Relaxed surfaces of ZrMo2 (Fd-3m)

Miller indices refer to the conventional cell with roughly a = 7.6 Å. A slab's termination, or an adsorbate's site, needn't be the most stable one. Unless it was free, the lattice is the bulk crystal's, which may come from another functional.

A (210) slab (40 Mo and 20 Zr atoms), relaxed in RPBE with the first 22 atoms held:
60
Lattice="9.3725 0 0 -3.1242 13.9716 0 0 0 23.5558" pbc="T T F"
Mo 4.686 0 10.495
Mo 1.562 3.493 10.495
Mo -1.562 6.986 10.495
Mo 4.686 10.479 10.495
Zr 1.562 6.637 10.922
Zr 4.686 13.622 10.922
Mo -0.781 4.541 11.35
Mo 3.905 4.541 11.35
Mo -2.343 11.527 11.35
Mo 2.343 11.527 11.35
Zr 6.248 2.445 11.778
Zr 0 9.431 11.778
Mo 0 2.096 12.206
Mo 6.248 5.589 12.206
Mo 3.124 9.082 12.206
Mo 0 12.574 12.206
Zr 3.124 1.746 12.634
Zr 6.248 8.732 12.634
Mo -0.781 6.637 13.061
Mo 3.905 6.637 13.061
Mo -2.343 13.622 13.061
Mo 2.343 13.622 13.061
Zr 1.624 2.501 7.76
Mo 8.594 0.183 8.131
Mo 2.189 7.158 8.066
Mo 3.954 0.452 8.19
Mo 7.119 7.373 8.201
Zr 0.016 5.267 8.511
Zr 3.207 12.219 8.518
Mo 6.36 1.4 8.81
Mo 3.063 4.971 8.808
Mo 0.141 8.393 8.813
Mo 6.271 11.98 8.831
Zr 6.252 4.573 9.28
Zr 0.026 11.533 9.284
Mo 8.588 2.407 9.584
Mo 3.944 2.511 9.599
Mo 7.064 9.504 9.615
Mo 2.322 9.407 9.65
Zr 4.662 7.343 10.039
Zr 1.566 0.352 10.08
Zr 1.567 4.54 13.463
Zr 4.703 11.52 13.54
Mo 7.858 0.773 13.937
Mo -1.58 11.153 13.919
Mo 4.677 4.157 13.958
Mo 1.579 7.752 13.952
Zr 7.836 3.838 14.264
Zr 1.555 10.881 14.275
Mo 0.863 1.831 14.732
Mo 5.423 1.822 14.748
Mo 3.994 8.744 14.743
Mo -0.883 8.848 14.75
Zr 6.239 6.661 15.045
Zr -0.015 13.679 15.057
Mo 3.016 2.698 15.405
Mo 0.076 6.378 15.359
Mo 3.029 13.374 15.373
Mo 6.207 9.541 15.489
Zr 3.137 6.009 15.787

A (210) slab (40 Mo and 20 Zr atoms), relaxed in RPBE with the first 31 atoms held:
60
Lattice="9.3725 0 0 -3.1242 13.9716 0 0 0 23.5558" pbc="T T F"
Zr 1.624 2.501 6.51
Mo 2.189 7.158 6.816
Mo 8.594 0.183 6.881
Mo 3.954 0.452 6.94
Mo 7.119 7.373 6.951
Zr 0.016 5.267 7.261
Zr 3.207 12.219 7.268
Mo 6.36 1.4 7.56
Mo 3.063 4.971 7.558
Mo 0.141 8.393 7.563
Mo 6.271 11.98 7.581
Zr 6.252 4.573 8.03
Zr 0.026 11.533 8.034
Mo 8.588 2.407 8.334
Mo 3.944 2.511 8.349
Mo 2.322 9.407 8.4
Mo 7.064 9.504 8.365
Zr 1.566 0.352 8.83
Zr 4.662 7.343 8.789
Mo 4.686 0 9.245
Mo 1.562 3.493 9.245
Mo -1.562 6.986 9.245
Mo 4.686 10.479 9.245
Zr 1.562 6.637 9.672
Zr 4.686 13.622 9.672
Mo -0.781 4.541 10.1
Mo 3.905 4.541 10.1
Mo -2.343 11.527 10.1
Mo 2.343 11.527 10.1
Zr 6.248 2.445 10.528
Zr 0 9.431 10.528
Mo 6.241 5.566 10.93
Mo 0.004 12.559 10.947
Mo 0.005 2.087 10.995
Mo 3.125 9.101 10.974
Zr 3.131 1.746 11.339
Zr 6.244 8.753 11.318
Mo 3.933 6.613 11.75
Mo -0.802 6.649 11.789
Mo -2.322 13.554 11.85
Mo 2.339 13.64 11.769
Zr 1.57 4.541 12.203
Zr 4.703 11.519 12.292
Mo 7.861 0.761 12.68
Mo 4.683 4.143 12.702
Mo 1.591 7.737 12.686
Mo -1.574 11.135 12.679
Zr 7.838 3.839 13.01
Zr 1.562 10.883 13.026
Mo 0.874 1.821 13.473
Mo 5.428 1.816 13.488
Mo 4 8.737 13.469
Mo -0.885 8.838 13.482
Zr 6.237 6.665 13.753
Zr 0.013 13.678 13.793
Mo 3.023 2.687 14.136
Mo 0.078 6.373 14.083
Mo 3.033 13.37 14.099
Mo 6.196 9.533 14.219
Zr 3.158 6.013 14.506

A (210) slab (40 Mo and 20 Zr atoms), relaxed in RPBE with the first 31 atoms held:
60
Lattice="9.3725 0 0 -3.1242 13.9716 0 0 0 23.5558" pbc="T T F"
Zr 3.137 6.009 6.519
Mo 6.207 9.541 6.817
Mo 3.016 2.698 6.901
Mo 0.076 6.378 6.947
Mo 3.029 13.374 6.933
Zr -0.015 13.679 7.249
Zr 6.239 6.661 7.261
Mo 0.863 1.831 7.574
Mo 5.423 1.822 7.557
Mo 3.994 8.744 7.563
Mo -0.883 8.848 7.555
Zr 7.836 3.838 8.042
Zr 1.555 10.881 8.031
Mo 4.677 4.157 8.348
Mo 7.858 0.773 8.369
Mo 1.579 7.752 8.354
Mo -1.58 11.153 8.387
Zr 1.567 4.54 8.843
Zr 4.703 11.52 8.766
Mo -0.781 6.637 9.245
Mo 3.905 6.637 9.245
Mo -2.343 13.622 9.245
Mo 2.343 13.622 9.245
Zr 3.124 1.746 9.672
Zr 6.248 8.732 9.672
Mo 0 2.096 10.1
Mo 6.248 5.589 10.1
Mo 3.124 9.082 10.1
Mo 0 12.574 10.1
Zr 6.248 2.445 10.528
Zr 0 9.431 10.528
Mo 2.333 11.516 10.931
Mo -0.795 4.522 10.95
Mo 3.921 4.556 10.976
Mo -2.353 11.522 10.995
Zr 1.57 6.66 11.339
Zr 4.701 13.615 11.318
Mo 1.521 3.501 11.764
Mo -1.546 6.987 11.773
Mo 4.633 10.45 11.828
Mo 1.59 13.968 11.785
Zr 1.571 0.353 12.216
Zr 4.663 7.343 12.271
Mo 8.574 2.395 12.717
Mo 3.925 2.511 12.692
Mo 2.311 9.407 12.665
Mo 7.055 9.492 12.688
Zr 6.249 4.573 13.028
Zr 0.027 11.537 13.018
Mo 6.354 1.39 13.478
Mo 3.049 4.974 13.477
Mo 0.137 8.389 13.479
Mo 6.263 11.979 13.466
Zr 0.012 5.275 13.764
Zr 3.203 12.229 13.765
Mo 8.592 0.183 14.149
Mo 3.956 0.451 14.091
Mo 7.117 7.366 14.082
Mo 2.184 7.151 14.228
Zr 1.62 2.522 14.52

A (210) slab with CO added as an adsorbate (1 C, 40 Mo, 1 O and 20 Zr atoms), relaxed in RPBE with the first 31 atoms held:
62
Lattice="9.3725 0 0 -3.1242 13.9716 0 0 0 23.5558" pbc="T T F"
Zr 1.624 2.501 6.51
Mo 2.189 7.158 6.816
Mo 8.594 0.183 6.881
Mo 3.954 0.452 6.94
Mo 7.119 7.373 6.951
Zr 0.016 5.267 7.261
Zr 3.207 12.219 7.268
Mo 6.36 1.4 7.56
Mo 3.063 4.971 7.558
Mo 0.141 8.393 7.563
Mo 6.271 11.98 7.581
Zr 6.252 4.573 8.03
Zr 0.026 11.533 8.034
Mo 8.588 2.407 8.334
Mo 3.944 2.511 8.349
Mo 2.322 9.407 8.4
Mo 7.064 9.504 8.365
Zr 1.566 0.352 8.83
Zr 4.662 7.343 8.789
Mo 4.686 0 9.245
Mo 1.562 3.493 9.245
Mo -1.562 6.986 9.245
Mo 4.686 10.479 9.245
Zr 1.562 6.637 9.672
Zr 4.686 13.622 9.672
Mo -0.781 4.541 10.1
Mo 3.905 4.541 10.1
Mo -2.343 11.527 10.1
Mo 2.343 11.527 10.1
Zr 6.248 2.445 10.528
Zr 0 9.431 10.528
Mo 6.261 5.577 10.946
Mo 0.013 12.573 10.935
Mo 0.013 2.089 10.997
Mo 3.115 9.095 10.95
Zr 3.133 1.752 11.341
Zr 6.227 8.745 11.374
Mo 3.946 6.612 11.764
Mo -0.763 6.654 11.785
Mo 2.343 13.653 11.777
Mo -2.313 13.554 11.855
Zr 1.583 4.556 12.221
Zr 4.698 11.55 12.289
Mo 7.873 0.765 12.675
Mo 4.687 4.164 12.693
Mo 1.577 7.73 12.691
Mo -1.526 11.143 12.671
Zr 7.856 3.828 13.003
Zr 1.563 10.9 13.007
Mo 0.889 1.842 13.485
Mo 5.415 1.851 13.48
Mo 3.887 8.741 13.493
Mo -0.874 8.873 13.501
Zr 6.319 6.628 13.847
Zr 0.007 13.705 13.794
Mo 3.008 2.752 14.143
Mo 0.063 6.328 14.089
Mo 3.051 13.415 14.103
Mo 6.169 9.453 14.264
Zr 3.283 6.162 14.629
C 4.876 7.986 15.168
O 5.043 6.752 15.762

A (210) slab with CO added as an adsorbate (1 C, 40 Mo, 1 O and 20 Zr atoms), relaxed in RPBE with the first 31 atoms held:
62
Lattice="9.3725 0 0 -3.1242 13.9716 0 0 0 23.5558" pbc="T T F"
Zr 3.137 6.009 6.519
Mo 6.207 9.541 6.817
Mo 3.016 2.698 6.901
Mo 0.076 6.378 6.947
Mo 3.029 13.374 6.933
Zr -0.015 13.679 7.249
Zr 6.239 6.661 7.261
Mo 0.863 1.831 7.574
Mo 5.423 1.822 7.557
Mo 3.994 8.744 7.563
Mo -0.883 8.848 7.555
Zr 7.836 3.838 8.042
Zr 1.555 10.881 8.031
Mo 4.677 4.157 8.348
Mo 7.858 0.773 8.369
Mo 1.579 7.752 8.354
Mo -1.58 11.153 8.387
Zr 1.567 4.54 8.843
Zr 4.703 11.52 8.766
Mo -0.781 6.637 9.245
Mo 3.905 6.637 9.245
Mo -2.343 13.622 9.245
Mo 2.343 13.622 9.245
Zr 3.124 1.746 9.672
Zr 6.248 8.732 9.672
Mo 0 2.096 10.1
Mo 6.248 5.589 10.1
Mo 3.124 9.082 10.1
Mo 0 12.574 10.1
Zr 6.248 2.445 10.528
Zr 0 9.431 10.528
Mo -0.793 4.519 10.972
Mo 3.906 4.547 10.979
Mo -2.366 11.521 10.988
Mo 2.335 11.516 10.957
Zr 1.564 6.647 11.342
Zr 4.698 13.616 11.342
Mo 1.521 3.449 11.831
Mo -1.55 6.99 11.771
Mo 1.591 13.964 11.772
Mo 4.631 10.457 11.852
Zr 1.589 0.331 12.122
Zr 4.661 7.342 12.261
Mo 8.548 2.389 12.718
Mo 3.943 2.459 12.737
Mo 2.3 9.404 12.671
Mo 7.025 9.498 12.682
Zr 6.222 4.575 13.017
Zr -0.036 11.574 13.081
Mo 6.251 1.364 13.462
Mo 3.037 4.897 13.473
Mo 0.135 8.374 13.474
Mo 6.38 12.018 13.521
Zr 0.005 5.262 13.793
Zr 3.118 12.276 13.81
Mo 8.673 0.273 14.116
Mo 7.163 7.373 14.095
Mo 3.845 0.205 14.218
Mo 2.21 7.086 14.199
C -1.559 13.61 14.4
Zr 1.618 2.081 14.595
O 2.17 0.167 15.572
